Relaxed structures from a DFT study of interstitial C at the Σ5 (210)[001] symmetric tilt grain boundary in L12 Al3Sc

They can include metastable forms and reference structures, such as a clean host or a free molecule. Learned potentials proposed many of the starting structures, and made any amorphous part.

A periodic cell (Al126CSc42), relaxed in r2SCAN with the first 24 atoms held:
169
Lattice="12.2598 0 0 0 9.1379 0 0 0 26.415" pbc="T T T"
Al 2.043 1.541 0.216
Al 6.13 1.541 0.216
Al 10.217 1.541 0.216
Sc 0 8.482 0.871
Sc 4.087 8.482 0.871
Sc 8.173 8.482 0.871
Al 2.043 4.019 1.262
Al 6.13 4.019 1.262
Al 10.217 4.019 1.262
Al 0 2.273 1.929
Al 4.087 2.273 1.929
Al 8.173 2.273 1.929
Al 0 6.841 24.487
Al 4.087 6.841 24.487
Al 8.173 6.841 24.487
Al 2.043 8.588 25.153
Al 6.13 8.588 25.153
Al 10.217 8.588 25.153
Sc 0 3.913 25.544
Sc 4.087 3.913 25.544
Sc 8.173 3.913 25.544
Al 2.043 6.11 26.199
Al 6.13 6.11 26.199
Al 10.217 6.11 26.199
Al 2.045 6.921 2.252
Al 6.131 6.922 2.251
Al 10.218 6.921 2.252
Al 2.047 0.462 2.854
Al 6.13 0.458 2.858
Al 10.214 0.461 2.854
Sc 0.001 5.025 2.975
Sc 4.087 5.027 2.968
Sc 8.174 5.026 2.968
Al -0.001 7.793 3.82
Al 4.088 7.792 3.822
Al 8.172 7.791 3.822
Al 2.047 3.199 3.878
Al 6.128 3.196 3.875
Al 10.209 3.199 3.878
Sc 4.088 1.383 4.737
Sc 8.169 1.383 4.737
Sc 12.258 1.391 4.725
Al 2.047 5.919 4.809
Al 6.13 5.922 4.805
Al 10.213 5.921 4.808
Al 2.049 8.684 5.632
Al 6.129 8.683 5.642
Al 10.209 8.683 5.632
Al -0.001 4.11 5.71
Al 4.089 4.105 5.696
Al 8.167 4.105 5.696
Al 2.05 2.284 6.59
Al 6.129 2.276 6.593
Al 10.208 2.284 6.59
Sc 4.096 6.842 6.594
Sc 8.163 6.841 6.594
Sc -0.001 6.86 6.587
Al 0 0.467 7.437
Al 4.096 0.448 7.492
Al 8.163 0.448 7.492
Al 2.051 5.012 7.56
Al 6.129 5.022 7.565
Al 10.209 5.011 7.56
Sc 4.106 3.178 8.447
Sc 8.153 3.178 8.447
Al 2.073 7.772 8.351
Al 6.13 7.765 8.396
Al 10.185 7.774 8.35
Sc -0.001 3.142 8.466
Al 6.129 1.35 9.321
Al 2.08 1.375 9.301
Al 10.179 1.376 9.302
Al 0 5.845 9.288
Al 4.055 5.899 9.378
Al 8.204 5.899 9.379
Sc -0.001 8.708 10.12
Sc 4.071 8.65 10.233
Sc 8.187 8.649 10.231
Al 2.075 4.056 10.325
Al 6.129 4.096 10.342
Al 10.181 4.055 10.325
Al 1.966 6.816 11.042
Al 6.128 6.766 10.954
Al 10.289 6.818 11.045
C 12.257 6.767 11.06
Al 4.095 2.268 11.271
Al 8.164 2.266 11.271
Al 12.258 2.25 11.287
Al 2.034 0.533 11.931
Al 10.226 0.531 11.932
Al 6.129 0.55 11.936
Sc 12.258 5.027 12.315
Sc 4.067 5.201 12.315
Sc 8.192 5.201 12.316
Al 2.091 2.991 13.019
Al 6.129 3.026 13
Al 10.161 2.991 13.019
Al 6.131 7.619 13.432
Al 2.145 7.673 13.54
Al 10.118 7.672 13.542
Sc -0.001 0.717 14.077
Sc 4.109 0.734 14.101
Sc 8.15 0.731 14.103
Al 6.131 5.146 14.461
Al 2.045 5.158 14.454
Al 10.215 5.158 14.454
Al -0.001 6.904 15.114
Al 4.11 6.898 15.17
Al 8.15 6.899 15.172
Al 2.047 2.237 15.487
Al 6.131 2.249 15.486
Al 10.214 2.236 15.487
Al 2.06 8.714 16.104
Al 6.132 8.708 16.096
Al 10.204 8.714 16.104
Sc 0 4.143 16.181
Sc 4.088 4.135 16.187
Sc 8.172 4.135 16.187
Al 0 1.364 17.049
Al 4.088 1.365 17.058
Al 8.173 1.365 17.059
Al 2.046 5.967 17.089
Al 6.132 5.958 17.107
Al 10.216 5.968 17.088
Al 2.043 3.237 18.029
Al 6.131 3.24 18.037
Al 10.217 3.237 18.029
Sc 0 7.772 17.967
Sc 4.093 7.771 17.985
Sc 8.168 7.772 17.986
Al 2.042 0.472 18.871
Al 6.13 0.473 18.876
Al 10.217 0.473 18.871
Al -0.001 5.045 18.919
Al 4.085 5.043 18.923
Al 8.174 5.043 18.924
Sc 0 2.302 19.82
Sc 4.085 2.3 19.823
Sc 8.174 2.301 19.823
Al 2.042 6.867 19.821
Al 6.13 6.866 19.827
Al 10.217 6.866 19.821
Al 0 8.694 20.717
Al 4.087 8.694 20.725
Al 8.174 8.694 20.724
Al 2.042 4.13 20.774
Al 6.13 4.13 20.774
Al 10.216 4.13 20.774
Al 2.042 1.368 21.611
Al 6.13 1.369 21.614
Al 10.217 1.369 21.612
Sc -0.001 5.964 21.676
Sc 4.086 5.964 21.678
Sc 8.173 5.965 21.678
Al 2.041 7.778 22.537
Al 6.128 7.778 22.54
Al 10.215 7.778 22.537
Al -0.001 3.233 22.592
Al 4.086 3.234 22.593
Al 8.174 3.233 22.593
Sc 0 0.463 23.449
Sc 4.086 0.465 23.452
Sc 8.174 0.465 23.452
Al 2.04 5.035 23.557
Al 6.127 5.035 23.558
Al 10.214 5.034 23.557
Al 2.042 2.362 24.166
Al 6.13 2.363 24.166
Al 10.217 2.362 24.165

A slab (Al126CSc42), relaxed in r2SCAN with the first 24 atoms held:
169
Lattice="12.2598 0 0 0 9.1379 0 0 0 38.92" pbc="T T F"
Al 0.001 6.84 17.536
Al 4.088 6.84 17.536
Al 8.174 6.84 17.536
Al 2.044 8.568 18.208
Al 6.131 8.568 18.208
Al 10.217 8.568 18.208
Sc 0.001 3.914 18.576
Sc 4.088 3.914 18.576
Sc 8.174 3.914 18.576
Al 2.044 6.105 19.265
Al 6.131 6.105 19.265
Al 10.217 6.105 19.265
Al 2.044 1.536 19.653
Al 6.131 1.536 19.653
Al 10.217 1.536 19.653
Sc 0.001 8.483 20.342
Sc 4.088 8.483 20.342
Sc 8.174 8.483 20.342
Al 2.044 3.999 20.71
Al 6.131 3.999 20.71
Al 10.217 3.999 20.71
Al 0.001 2.271 21.382
Al 4.088 2.271 21.382
Al 8.174 2.271 21.382
Al 6.211 7.629 6.47
Al 10.125 7.629 6.469
Al 2.037 7.735 6.641
C 2.039 0.495 7.226
Sc 4.227 0.445 7.3
Sc 8.169 0.438 7.287
Sc 12.11 0.449 7.301
Al 6.167 5.093 7.449
Al 10.168 5.094 7.449
Al 2.037 5.097 7.458
Al 2.04 2.285 8.132
Al 4.139 6.765 8.118
Al 12.198 6.766 8.119
Al 8.168 6.783 8.176
Al 6.181 2.32 8.299
Al 10.158 2.321 8.299
Sc 4.086 4.103 9.209
Sc 12.254 4.101 9.209
Al 6.175 8.623 9.152
Al 10.164 8.624 9.153
Al 2.039 8.739 9.151
Sc 8.17 4.121 9.281
Al 4.116 1.379 10.057
Al 8.17 1.367 10.072
Al 12.224 1.379 10.058
Al 2.04 5.966 10.06
Al 6.128 5.952 10.125
Al 10.213 5.953 10.125
Al 2.04 3.183 10.993
Al 6.128 3.196 11.029
Al 10.212 3.196 11.03
Sc 4.087 7.79 11
Sc 12.254 7.791 11.001
Sc 8.17 7.777 11.057
Al 2.041 0.481 11.909
Al 6.128 0.47 11.923
Al 10.214 0.471 11.922
Al 4.084 5.044 11.933
Al 12.256 5.044 11.933
Al 8.17 5.041 11.97
Sc 0.001 2.303 12.836
Sc 4.08 2.303 12.836
Al 2.042 6.874 12.832
Sc 8.171 2.298 12.856
Al 6.121 6.864 12.862
Al 10.221 6.864 12.862
Al 2.042 4.131 13.78
Al 6.123 4.128 13.804
Al 10.219 4.128 13.803
Al -0.001 8.699 13.763
Al 4.082 8.699 13.763
Al 8.17 8.695 13.781
Al 2.04 1.371 14.646
Al 6.124 1.371 14.65
Al 10.217 1.371 14.651
Sc 0.006 5.967 14.707
Sc 4.076 5.967 14.707
Sc 8.171 5.964 14.724
Al 0.002 3.236 15.618
Al 4.083 3.236 15.618
Al 8.173 3.234 15.625
Al 2.041 7.787 15.581
Al 6.123 7.781 15.588
Al 10.218 7.78 15.588
Sc 0.001 0.47 16.508
Sc 4.085 0.47 16.508
Sc 8.173 0.471 16.512
Al 2.043 5.04 16.591
Al 6.126 5.04 16.596
Al 10.22 5.04 16.595
Al 2.043 2.373 17.192
Al 6.127 2.372 17.194
Al 10.22 2.372 17.194
Al 2.044 6.939 21.726
Al 6.131 6.939 21.726
Al 10.216 6.939 21.726
Al 2.043 0.469 22.321
Al 6.129 0.468 22.323
Al 10.215 0.468 22.322
Sc -0.001 5.037 22.411
Sc 4.087 5.036 22.411
Sc 8.173 5.036 22.413
Al 2.041 3.212 23.332
Al 6.127 3.212 23.332
Al 10.214 3.212 23.332
Al -0.001 7.801 23.299
Al 4.086 7.801 23.299
Al 8.172 7.802 23.3
Sc 4.085 1.396 24.198
Sc 8.171 1.396 24.198
Sc 12.258 1.396 24.198
Al 2.041 5.939 24.273
Al 6.127 5.939 24.274
Al 10.214 5.939 24.274
Al 2.041 8.698 25.119
Al 6.128 8.698 25.119
Al 10.214 8.698 25.119
Al 4.084 4.127 25.153
Al 8.171 4.127 25.153
Al 12.257 4.127 25.153
Al 2.041 2.298 26.059
Al 6.128 2.298 26.059
Al 10.214 2.298 26.059
Sc 4.084 6.869 26.08
Sc 8.171 6.869 26.08
Sc 12.257 6.869 26.08
Al 4.083 0.478 26.966
Al 8.17 0.478 26.967
Al 12.257 0.478 26.966
Al 2.041 5.046 27.012
Al 6.127 5.046 27.012
Al 10.214 5.046 27.012
Sc 4.083 3.22 27.901
Sc 8.17 3.221 27.901
Sc 12.257 3.22 27.901
Al 2.041 7.768 27.904
Al 6.127 7.768 27.904
Al 10.214 7.769 27.904
Al 2.039 1.397 28.791
Al 6.126 1.397 28.791
Al 10.213 1.397 28.791
Al 4.084 5.948 28.881
Al 8.17 5.948 28.881
Al 12.257 5.948 28.881
Sc 4.083 8.7 29.68
Sc 8.17 8.7 29.68
Sc 12.256 8.7 29.68
Al 2.04 4.09 29.799
Al 6.127 4.09 29.799
Al 10.213 4.09 29.799
Al 2.041 6.879 30.651
Al 6.128 6.879 30.651
Al 10.214 6.879 30.651
Al 4.082 2.243 30.807
Al 8.169 2.243 30.807
Al 12.256 2.243 30.807
Al 2.037 0.565 31.439
Al 6.124 0.565 31.44
Al 10.211 0.565 31.439
Sc 4.083 5.033 31.646
Sc 8.169 5.034 31.646
Sc 12.256 5.034 31.646
Al 2.038 3.152 32.427
Al 6.125 3.152 32.427
Al 10.211 3.152 32.427

A slab (Al126CSc42), relaxed in r2SCAN with the first 24 atoms held:
169
Lattice="12.2598 0 0 0 9.1379 0 0 0 38.92" pbc="T T F"
Al 0.001 6.84 17.536
Al 4.088 6.84 17.536
Al 8.174 6.84 17.536
Al 2.044 8.568 18.208
Al 6.131 8.568 18.208
Al 10.217 8.568 18.208
Sc 0.001 3.914 18.576
Sc 4.088 3.914 18.576
Sc 8.174 3.914 18.576
Al 2.044 6.105 19.265
Al 6.131 6.105 19.265
Al 10.217 6.105 19.265
Al 2.044 1.536 19.653
Al 6.131 1.536 19.653
Al 10.217 1.536 19.653
Sc 0.001 8.483 20.342
Sc 4.088 8.483 20.342
Sc 8.174 8.483 20.342
Al 2.044 3.999 20.71
Al 6.131 3.999 20.71
Al 10.217 3.999 20.71
Al 0.001 2.271 21.382
Al 4.088 2.271 21.382
Al 8.174 2.271 21.382
Al 2.038 7.721 6.491
Al 6.125 7.721 6.491
Al 10.211 7.721 6.491
Sc 4.083 0.465 7.272
Sc 8.169 0.465 7.272
Sc 12.256 0.465 7.272
Al 2.037 5.134 7.479
Al 6.124 5.134 7.479
Al 10.211 5.134 7.479
Al 4.082 6.812 8.111
Al 8.169 6.812 8.111
Al 12.256 6.812 8.111
Al 2.041 2.311 8.267
Al 6.128 2.311 8.267
Al 10.214 2.311 8.267
Al 2.04 8.659 9.119
Al 6.127 8.659 9.119
Al 10.213 8.659 9.119
Sc 4.083 4.131 9.238
Sc 8.17 4.131 9.238
Sc 12.256 4.131 9.239
Al 4.083 1.379 10.037
Al 8.17 1.38 10.037
Al 12.257 1.38 10.037
Al 2.039 5.967 10.127
Al 6.126 5.967 10.126
Al 10.213 5.967 10.127
Al 2.041 3.2 11.014
Al 6.127 3.2 11.014
Al 10.213 3.2 11.014
Sc 4.083 7.79 11.017
Sc 8.17 7.79 11.018
Sc 12.256 7.79 11.018
Al 2.041 0.478 11.905
Al 6.127 0.478 11.905
Al 10.214 0.478 11.905
Al 4.083 5.047 11.951
Al 8.17 5.047 11.951
Al 12.256 5.047 11.952
Sc 4.084 2.3 12.838
Sc 8.171 2.3 12.838
Sc 12.257 2.3 12.838
Al 2.041 6.867 12.858
Al 6.128 6.867 12.858
Al 10.214 6.867 12.859
Al 2.042 4.129 13.799
Al 6.128 4.129 13.798
Al 10.214 4.129 13.799
Al 4.084 8.696 13.765
Al 8.17 8.696 13.765
Al 12.257 8.696 13.765
Al 2.04 1.371 14.644
Al 6.127 1.371 14.644
Al 10.214 1.371 14.645
Sc 4.085 5.965 14.72
Sc 8.171 5.965 14.72
Sc 12.258 5.965 14.721
Al -0.001 3.232 15.618
Al 4.086 3.233 15.618
Al 8.172 3.233 15.619
Al 2.041 7.782 15.586
Al 6.128 7.781 15.586
Al 10.214 7.782 15.586
Sc 0 0.467 16.506
Sc 4.086 0.467 16.506
Sc 8.173 0.467 16.506
Al 2.043 5.037 16.596
Al 6.129 5.037 16.596
Al 10.215 5.037 16.596
Al 2.044 2.37 17.192
Al 6.13 2.37 17.192
Al 10.217 2.37 17.192
Al 2.04 6.939 21.728
Al 6.13 6.942 21.727
Al 10.22 6.939 21.728
Al 2.043 0.469 22.323
Al 6.129 0.47 22.321
Al 10.216 0.469 22.323
Sc 0 5.036 22.418
Sc 4.086 5.04 22.406
Sc 8.174 5.04 22.407
Al 2.044 3.216 23.333
Al 6.128 3.213 23.327
Al 10.21 3.216 23.333
Al -0.001 7.803 23.307
Al 4.084 7.803 23.299
Al 8.175 7.803 23.299
Sc 4.085 1.396 24.2
Sc 8.17 1.396 24.2
Sc 12.257 1.405 24.193
Al 2.039 5.941 24.28
Al 6.127 5.94 24.271
Al 10.216 5.941 24.28
Al 4.087 4.13 25.143
Al 8.168 4.129 25.142
Al 2.041 8.698 25.121
Al 6.128 8.697 25.122
Al 10.215 8.699 25.121
Al 12.257 4.136 25.171
Al 2.042 2.3 26.06
Al 6.127 2.291 26.054
Al 10.213 2.3 26.059
Sc 4.087 6.864 26.077
Sc 8.169 6.864 26.077
Sc 12.257 6.875 26.11
Al 12.256 0.492 26.938
Al 4.088 0.471 26.973
Al 8.166 0.47 26.974
Al 2.046 5.046 27.033
Al 10.21 5.046 27.036
Al 6.128 5.055 27.016
Sc 4.099 3.223 27.875
Sc 8.154 3.224 27.876
Sc 12.256 3.198 27.916
Al 2.065 7.775 27.888
Al 6.128 7.758 27.914
Al 10.19 7.775 27.888
Al 2.071 1.401 28.791
Al 6.127 1.389 28.8
Al 10.182 1.4 28.791
Al 4.059 5.936 28.869
Al 8.195 5.936 28.869
Al 12.257 5.898 28.887
Sc 12.258 8.724 29.645
Sc 4.059 8.666 29.712
Sc 8.195 8.666 29.713
Al 2.068 4.033 29.799
Al 10.187 4.033 29.799
Al 6.126 4.087 29.787
C 12.257 6.79 30.707
Al 6.127 6.871 30.654
Al 4.11 2.249 30.758
Al 8.144 2.248 30.76
Al 12.258 2.196 30.846
Al 1.979 6.961 30.827
Al 10.276 6.962 30.827
Al 6.126 0.553 31.444
Al 2.089 0.587 31.457
Al 10.165 0.586 31.457
Sc 4.074 5.042 31.631
Sc 8.181 5.041 31.631
Sc 12.258 4.93 31.719
Al 6.125 3.151 32.419
Al 2.134 3.102 32.455
Al 10.119 3.103 32.455

A slab (Al126CSc42), relaxed in r2SCAN with the first 24 atoms held:
169
Lattice="12.2598 0 0 0 9.1379 0 0 0 38.92" pbc="T T F"
Al 0.001 6.84 17.536
Al 4.088 6.84 17.536
Al 8.174 6.84 17.536
Al 2.044 8.568 18.208
Al 6.131 8.568 18.208
Al 10.217 8.568 18.208
Sc 0.001 3.914 18.576
Sc 4.088 3.914 18.576
Sc 8.174 3.914 18.576
Al 2.044 6.105 19.265
Al 6.131 6.105 19.265
Al 10.217 6.105 19.265
Al 2.044 1.536 19.653
Al 6.131 1.536 19.653
Al 10.217 1.536 19.653
Sc 0.001 8.483 20.342
Sc 4.088 8.483 20.342
Sc 8.174 8.483 20.342
Al 2.044 3.999 20.71
Al 6.131 3.999 20.71
Al 10.217 3.999 20.71
Al 0.001 2.271 21.382
Al 4.088 2.271 21.382
Al 8.174 2.271 21.382
Al 2.11 7.697 6.402
Al 10.143 7.696 6.406
Al 6.123 7.727 6.473
Sc 12.257 0.531 7.128
Sc 4.082 0.48 7.268
Sc 8.174 0.479 7.27
Al 6.127 5.146 7.47
Al 2.03 5.196 7.451
Al 10.224 5.197 7.457
Al 4.088 6.816 8.096
Al 8.166 6.817 8.095
Al 12.259 6.886 8.055
Al 2.071 2.37 8.22
Al 10.185 2.37 8.223
Al 6.131 2.329 8.262
Al 2.033 8.65 9.064
Al 6.128 8.672 9.112
Al 10.222 8.652 9.068
C 12.257 8.732 9.059
Sc 4.095 4.145 9.23
Sc 8.161 4.146 9.233
Sc 12.259 4.153 9.205
Al -0.001 1.405 9.986
Al 4.067 1.4 10.032
Al 8.191 1.399 10.034
Al 10.197 5.949 10.126
Al 2.061 5.951 10.122
Al 6.129 5.979 10.12
Al 2.05 3.189 10.99
Al 6.128 3.206 11.008
Al 10.207 3.189 10.99
Sc 4.072 7.804 11.004
Sc 8.185 7.804 11.006
Sc 0 7.768 11.059
Al 2.058 0.485 11.929
Al 6.129 0.486 11.895
Al 10.2 0.485 11.929
Al 12.258 5.018 11.939
Al 4.089 5.056 11.946
Al 8.167 5.056 11.946
Sc 4.088 2.309 12.839
Sc 8.168 2.31 12.839
Sc 12.258 2.284 12.823
Al 2.062 6.857 12.87
Al 6.128 6.878 12.853
Al 10.197 6.858 12.871
Al 2.041 4.126 13.792
Al 6.128 4.132 13.799
Al 10.216 4.126 13.793
Al 4.089 8.699 13.762
Al 8.169 8.699 13.763
Al 12.258 8.701 13.79
Al 2.043 1.373 14.645
Al 6.129 1.371 14.644
Al 10.214 1.375 14.646
Sc -0.001 5.965 14.706
Sc 4.089 5.964 14.722
Sc 8.169 5.965 14.721
Al -0.001 3.233 15.614
Al 4.086 3.233 15.619
Al 8.174 3.233 15.618
Al 2.041 7.781 15.588
Al 6.128 7.784 15.585
Al 10.216 7.781 15.588
Sc 0 0.474 16.515
Sc 4.087 0.468 16.505
Sc 8.174 0.468 16.506
Al 2.042 5.039 16.595
Al 6.129 5.038 16.595
Al 10.217 5.039 16.595
Al 2.044 2.373 17.192
Al 6.13 2.37 17.191
Al 10.217 2.373 17.192
Al 2.044 6.939 21.726
Al 6.13 6.938 21.726
Al 10.216 6.939 21.726
Al 2.042 0.469 22.322
Al 6.129 0.468 22.322
Al 10.215 0.469 22.322
Sc -0.001 5.037 22.411
Sc 4.086 5.036 22.411
Sc 8.173 5.036 22.412
Al 2.041 3.212 23.331
Al 6.127 3.212 23.331
Al 10.214 3.212 23.331
Al -0.001 7.801 23.299
Al 4.086 7.801 23.3
Al 8.172 7.801 23.3
Sc 4.084 1.396 24.198
Sc 8.171 1.396 24.198
Sc 12.257 1.396 24.198
Al 2.04 5.939 24.273
Al 6.127 5.939 24.274
Al 10.213 5.939 24.274
Al 2.041 8.698 25.119
Al 6.128 8.698 25.119
Al 10.214 8.698 25.119
Al 4.083 4.127 25.153
Al 8.17 4.127 25.153
Al 12.257 4.127 25.152
Al 2.041 2.298 26.059
Al 6.127 2.298 26.059
Al 10.214 2.298 26.059
Sc 4.084 6.869 26.08
Sc 8.17 6.869 26.08
Sc 12.257 6.869 26.08
Al 4.083 0.478 26.966
Al 8.17 0.478 26.966
Al 12.256 0.478 26.966
Al 2.041 5.046 27.012
Al 6.127 5.046 27.012
Al 10.214 5.046 27.013
Sc 4.083 3.221 27.9
Sc 8.169 3.221 27.9
Sc 12.256 3.221 27.9
Al 2.04 7.768 27.904
Al 6.127 7.768 27.904
Al 10.213 7.769 27.904
Al 2.039 1.397 28.791
Al 6.126 1.397 28.791
Al 10.212 1.397 28.791
Al 4.083 5.948 28.881
Al 8.169 5.948 28.882
Al 12.256 5.948 28.881
Sc 4.083 8.7 29.68
Sc 8.169 8.7 29.68
Sc 12.256 8.7 29.68
Al 2.04 4.09 29.799
Al 6.126 4.09 29.799
Al 10.213 4.09 29.799
Al 2.041 6.879 30.651
Al 6.127 6.879 30.652
Al 10.214 6.879 30.651
Al 4.082 2.243 30.807
Al 8.169 2.243 30.807
Al 12.255 2.243 30.807
Al 2.037 0.565 31.439
Al 6.124 0.565 31.44
Al 10.21 0.565 31.439
Sc 4.082 5.034 31.646
Sc 8.169 5.034 31.646
Sc 12.255 5.034 31.646
Al 2.038 3.152 32.427
Al 6.124 3.152 32.427
Al 10.211 3.152 32.427
